Relaxed structures: Pnma MoO3(100) on P-3m1 MgO2H2(0001)

3 cells of MoO3(100) on 5 of MgO2H2(0001), with [011] along [1-100]; the film is strained by +2.3% and −4.5% in the plane and +0.7% along its normal. The learned potential PET-MAD placed the film on the substrate, for up to three pairs of terminations. DFT then relaxed up to 6 Å on each side of the interface, with the rest of the substrate held and the rest of the film rigid, and the same atoms of each slab alone.

The strained slab of Pnma MoO3(100) alone (18 Mo and 54 O atoms), relaxed in r2SCAN+rVV10:
72
Lattice="0 5.4035 0 -7.7993 -2.7018 0 0 0 33.6" pbc="T T F"
O -7.736 0.527 6.857
O -2.536 0.527 6.857
O -5.136 3.228 6.857
Mo -7.785 0.582 8.518
Mo -2.585 0.582 8.518
Mo -5.185 3.284 8.518
O -6.331 -0.786 8.823
O -3.731 1.916 8.823
O -1.131 4.618 8.823
O -3.71 -0.854 9.023
O -6.31 1.849 9.023
O -1.111 1.849 9.023
O -7.627 0.51 10.957
O -2.427 0.51 10.957
O -5.027 3.212 10.957
O -7.556 -2.21 11.152
O -4.956 0.491 11.152
O -2.356 3.193 11.152
Mo -3.634 -1.014 11.457
Mo -6.233 1.688 11.457
Mo -1.034 1.688 11.457
O -3.691 -0.957 13.123
O -6.291 1.745 13.123
O -1.091 1.745 13.123
O -6.292 -0.959 13.74
O -3.693 1.743 13.74
O -1.093 4.444 13.74
Mo -6.247 -1.016 15.408
Mo -3.647 1.686 15.408
Mo -1.048 4.388 15.408
O -7.695 0.365 15.699
O -2.496 0.365 15.699
O -5.096 3.066 15.699
O -7.713 -2.272 15.905
O -5.113 0.43 15.905
O -2.513 3.132 15.905
O -6.421 -0.906 17.811
O -3.821 1.796 17.811
O -1.221 4.498 17.811
O -3.847 -0.844 18.012
O -6.447 1.858 18.012
O -1.247 1.858 18.012
Mo -5.279 0.553 18.31
Mo -0.079 0.553 18.31
Mo -2.679 3.255 18.31
O -5.226 0.502 19.977
O -0.026 0.502 19.977
O -2.626 3.204 19.977
O -2.632 0.503 20.59
O -5.232 3.204 20.59
O -0.033 3.204 20.59
Mo -2.69 0.554 22.257
Mo -5.29 3.256 22.257
Mo -0.091 3.256 22.257
O -6.482 -0.868 22.563
O -3.882 1.834 22.563
O -1.283 4.536 22.563
O -3.847 -0.906 22.747
O -6.447 1.796 22.747
O -1.248 1.796 22.747
O -7.769 0.453 24.683
O -2.569 0.453 24.683
O -5.169 3.155 24.683
O -7.746 -2.306 24.893
O -5.147 0.395 24.893
O -2.547 3.097 24.893
Mo -3.705 -0.982 25.194
Mo -6.305 1.719 25.194
Mo -1.105 1.72 25.194
O -3.752 -0.925 26.855
O -6.351 1.777 26.855
O -1.152 1.777 26.855
